Relaxed structures from a DFT study of interstitial Cl in amorphous In-Ga-Zn oxide (In:Ga:Zn = 3:2:1)

They can include metastable forms and reference structures, such as a clean host or a free molecule. Learned potentials proposed many of the starting structures, and made any amorphous part.

A periodic cell (ClGa24In36O102Zn12, charge -1), relaxed in r2SCAN:
175
Lattice="12.9878 0 0 0 12.9878 0 0 0 12.9878" pbc="T T T"
In 0.29 4.401 0.15
O 10.223 11.471 0.168
O 0.616 11.946 0.185
O 8.984 9.229 0.423
Ga 10.266 0.309 0.524
O 0.748 2.408 0.77
O 2.92 5.765 0.844
O 12.364 9.491 0.76
In 2.651 11.836 0.82
Ga 0.449 8.036 0.932
Ga 4.276 4.492 1.06
O 5.504 0.577 1.153
In 7.421 1.455 1.259
O 10.547 6.744 1.328
O 5.67 5.605 1.443
O 6.555 8.146 1.396
O 7.542 3.586 1.486
O 11.637 4.009 1.536
O 0.147 6.233 1.454
In 8.625 7.534 1.615
In 5.936 10.177 1.588
Ga 12.468 11.23 1.575
O 9.544 1.483 1.827
Zn 9.329 10.502 1.858
O 11.686 0 1.972
O 3.978 10.831 2.045
O 7.614 11.3 2.194
In 11.896 2.108 2.265
In 2.127 2.48 2.302
O 1.622 8.34 2.31
O 4.093 3.242 2.448
Ga 11.556 5.642 2.381
O 2.79 0.441 2.479
In 2.034 6.347 2.754
O 10.971 10.635 2.821
O 0.914 10.98 2.791
In 5.621 7.129 3.039
In 4.83 0.62 3.094
O 1.583 4.344 3.091
Ga 7.364 4.485 3.056
O 7.71 6.286 3.164
O 8.975 8.482 3.479
O 6.973 1.223 3.553
O 0.576 1.749 3.565
O 5.369 9.252 3.645
Zn 9.118 1.722 3.701
Ga 0.894 9.317 3.806
Zn 10.844 12.337 3.757
O 12.361 8.124 3.904
Ga 3.864 10.455 3.881
In 1.33 12.74 3.946
O 3.887 6.374 3.963
Zn 4.13 4.348 4.09
In 7.424 12.022 4.131
O 8.554 3.545 4.167
O 11.083 5.49 4.163
O 10.982 2.455 4.251
O 5.344 11.893 4.272
O 6.043 4.386 4.384
In 10.703 9.192 4.382
O 2.648 9.14 4.61
O 9.214 12.966 4.572
Ga 8.329 7.246 4.786
Ga 10.169 4.036 4.942
O 1.259 6.417 4.87
O 2.901 11.732 4.937
O 12.414 12.668 4.858
O 4.665 1.545 4.961
Zn 1.22 4.437 4.976
Zn 12.336 6.749 5.287
O 6.482 7.534 5.31
In 6.618 2.527 5.379
Ga 6.122 9.364 5.4
O 0.235 10.134 5.48
O 7.617 10.397 5.455
In 12.465 1.706 5.605
O 3.014 3.777 5.621
O 10.499 10.788 5.682
Ga 3.136 1.928 5.827
In 2.899 7.323 5.826
O 1.571 0.979 5.917
O 8.302 5.704 5.914
O 9.513 8.078 6.053
O 0.011 3.641 6.171
Ga 12.082 11.471 6.286
Zn 4.642 12.173 6.253
Zn 9.201 0.294 6.519
In 6.263 5.664 6.526
O 4.875 10.12 6.467
In 1.987 10.543 6.498
O 8.259 1.991 6.613
O 10.355 3.814 6.795
O 11.113 0.517 6.881
O 5.729 3.628 6.991
O 11.549 6.331 7.007
In 9.046 9.93 6.995
O 4.255 6.245 7.165
O 2.458 8.719 7.323
O 5.941 0.065 7.448
Ga 12 4.59 7.377
In 9.483 6.316 7.521
O 3.477 1.806 7.634
In 3.575 4.122 7.704
O 0.28 11.714 7.709
Cl 1.56 5.743 7.799
O 3.147 11.856 7.753
O 8.814 11.939 7.86
In 1.755 0.454 8.033
Ga 8.95 2.991 8.032
Zn 4.182 9.938 8.249
O 0.04 1.717 8.325
O 7.442 9.647 8.434
O 10.72 10.073 8.386
Ga 11.378 0.924 8.635
In 5.38 1.747 8.634
O 8.639 4.7 8.658
O 6.348 6.339 8.657
In 6.791 11.674 8.746
Ga 4.631 6.863 9.078
O 9.412 7.598 9.144
Zn 1.769 8.428 9.095
O 12.201 4.393 9.201
O 10.128 2.107 9.331
O 7.333 2.416 9.258
O 2.26 3.336 9.299
Ga 0.514 3.103 9.444
O 4.822 3.749 9.449
Ga 9.795 11.415 9.433
O 3.95 8.491 9.518
O 0.15 7.523 9.552
In 11.344 8.474 9.569
Ga 0.059 11.378 9.619
In 6.804 4.532 9.673
O 1.675 10.308 9.718
O 11.343 12.443 9.732
O 5.025 10.974 9.756
Ga 8.07 8.649 9.866
O 1.225 12.894 10.14
O 8.1 12.387 10.308
O 4.667 0.753 10.365
Zn 12.938 5.882 10.465
In 3.257 12.112 10.486
O 3.733 6.132 10.574
O 9.219 10.051 10.704
O 12.3 10.107 10.837
In 3.254 4.15 10.882
In 8.072 1.445 10.971
O 6.732 8.232 11.014
O 0.104 2.697 11.166
In 10.965 3.026 11.218
In 4.909 9.488 11.314
O 10.922 7.667 11.544
O 1.456 5.262 11.622
Zn 1.28 9.793 11.592
O 8.981 3.284 11.678
O 6.387 5 11.654
O 11.547 5.008 11.857
O 3.125 10.642 12.042
In 0.588 0.866 12.177
Ga 2.853 6.822 12.217
In 8.131 11.222 12.216
O 6.648 2.3 12.305
O 1.421 8.008 12.343
In 10.816 9.594 12.338
O 2.818 0.449 12.41
O 11.366 1.285 12.419
In 4.712 1.437 12.368
Ga 10.308 6.244 12.505
In 6.236 6.879 12.603
O 4.375 7.877 12.565
O 6.171 10.705 12.579
O 3.83 3.337 12.668
Ga 7.668 4.143 12.702
O 8.447 0.295 12.765
O 8.473 6 12.891

A periodic cell (ClGa24In36O102Zn12, charge -1), relaxed in HSE06:
175
Lattice="12.9878 0 0 0 12.9878 0 0 0 12.9878" pbc="T T T"
In 0.282 4.399 0.143
O 10.156 11.477 0.151
O 0.637 11.991 0.242
O 9.017 9.188 0.45
Ga 10.239 0.31 0.531
O 0.779 2.42 0.754
O 2.906 5.792 0.833
O 12.366 9.507 0.764
In 2.671 11.852 0.814
Ga 0.442 8.039 0.932
Ga 4.258 4.522 1.047
O 5.507 0.637 1.175
In 7.42 1.493 1.265
O 10.53 6.691 1.345
O 5.644 5.641 1.397
O 0.135 6.23 1.44
O 6.563 8.146 1.393
O 7.546 3.614 1.495
O 11.661 3.975 1.533
In 8.627 7.512 1.629
In 5.953 10.164 1.576
Ga 12.478 11.23 1.602
O 9.515 1.467 1.837
Zn 9.319 10.497 1.843
O 3.996 10.833 2.018
O 11.657 12.972 1.977
O 7.604 11.282 2.208
In 11.905 2.08 2.252
In 2.122 2.48 2.308
O 1.598 8.315 2.324
O 4.061 3.276 2.427
Ga 11.567 5.605 2.372
O 2.81 0.448 2.487
In 2.023 6.328 2.747
O 10.952 10.629 2.828
O 0.902 10.968 2.821
In 5.617 7.124 3.013
In 4.842 0.611 3.111
O 1.56 4.336 3.089
Ga 7.403 4.473 3.089
O 7.677 6.285 3.176
O 0.578 1.713 3.541
O 8.966 8.448 3.491
O 6.977 1.226 3.579
O 5.371 9.249 3.63
Zn 9.112 1.709 3.713
Ga 0.894 9.301 3.817
Ga 3.872 10.447 3.848
Zn 10.854 12.321 3.786
O 3.892 6.363 3.938
O 12.346 8.144 3.942
In 1.347 12.732 3.945
Zn 4.148 4.339 4.089
In 7.432 12.015 4.126
O 11.005 2.413 4.232
O 8.606 3.555 4.172
O 11.134 5.45 4.154
O 5.362 11.891 4.267
O 6.061 4.338 4.377
In 10.671 9.182 4.374
O 2.668 9.126 4.591
O 9.211 12.948 4.583
Ga 8.289 7.255 4.809
Ga 10.233 3.998 4.928
O 1.269 6.415 4.859
O 2.916 11.717 4.898
O 12.438 12.642 4.875
O 4.664 1.531 4.973
Zn 1.23 4.433 4.985
Zn 12.34 6.739 5.285
O 6.451 7.542 5.318
In 6.605 2.517 5.401
Ga 6.113 9.372 5.39
O 0.29 10.108 5.506
O 7.614 10.398 5.456
In 12.481 1.682 5.597
O 3.021 3.764 5.624
O 10.535 10.758 5.698
Ga 3.145 1.923 5.85
In 2.913 7.302 5.799
O 1.585 0.971 5.906
O 8.26 5.734 5.946
O 12.974 3.628 6.147
O 9.485 8.089 6.065
Ga 12.133 11.415 6.274
Zn 4.672 12.167 6.25
Zn 9.212 0.311 6.525
O 4.873 10.123 6.467
In 2.062 10.504 6.451
O 8.236 1.995 6.631
In 6.249 5.673 6.553
O 10.35 3.807 6.784
O 11.107 0.59 6.872
O 5.706 3.639 6.984
O 11.523 6.306 6.993
In 9.046 9.943 6.998
O 4.241 6.236 7.163
O 2.478 8.682 7.294
Ga 11.991 4.575 7.369
O 5.929 0.075 7.487
In 9.474 6.328 7.523
O 3.465 1.793 7.656
In 3.574 4.125 7.702
O 0.265 11.721 7.716
O 3.143 11.832 7.709
Cl 1.547 5.734 7.765
O 8.828 11.944 7.867
In 1.75 0.401 8.014
Ga 8.959 3.001 8.029
O 0.075 1.685 8.334
Zn 4.185 9.98 8.27
O 7.452 9.682 8.449
O 10.704 10.054 8.405
Ga 11.39 0.935 8.626
O 8.628 4.705 8.645
In 5.367 1.763 8.654
O 6.323 6.333 8.658
In 6.806 11.697 8.759
Zn 1.682 8.405 9.005
Ga 4.616 6.879 9.071
O 12.223 4.368 9.18
O 9.398 7.6 9.152
O 10.146 2.124 9.327
O 7.316 2.433 9.271
O 2.259 3.376 9.295
Ga 0.525 3.077 9.439
O 4.813 3.772 9.443
Ga 9.81 11.416 9.428
O 0.092 7.495 9.531
O 4.007 8.522 9.507
In 11.317 8.476 9.602
Ga 0.059 11.362 9.614
In 6.8 4.541 9.665
O 1.623 10.244 9.677
O 11.348 12.449 9.719
O 5.024 11.029 9.777
Ga 8.075 8.672 9.871
O 1.269 12.853 10.143
O 8.089 12.425 10.306
O 4.686 0.802 10.405
Zn 12.933 5.848 10.443
In 3.298 12.179 10.546
O 3.693 6.163 10.562
O 9.207 10.079 10.714
In 3.243 4.184 10.869
O 12.277 10.114 10.851
In 8.038 1.472 10.982
O 6.742 8.252 11.018
O 0.081 2.646 11.143
In 10.957 3.001 11.235
In 4.922 9.504 11.294
Zn 1.302 9.769 11.549
O 6.416 5.03 11.634
O 1.433 5.24 11.62
O 10.908 7.675 11.567
O 8.981 3.279 11.69
O 11.529 4.987 11.857
O 3.12 10.665 12.023
In 0.591 0.869 12.197
Ga 2.865 6.852 12.22
In 8.12 11.27 12.19
O 6.645 2.337 12.325
O 2.84 0.466 12.425
In 4.715 1.491 12.399
O 1.424 8.014 12.353
In 10.806 9.602 12.356
O 11.368 1.29 12.464
Ga 10.307 6.239 12.511
O 4.39 7.899 12.539
O 3.84 3.381 12.64
In 6.244 6.898 12.59
O 6.19 10.701 12.578
Ga 7.671 4.163 12.705
O 8.424 0.327 12.761
O 8.474 6.006 12.895
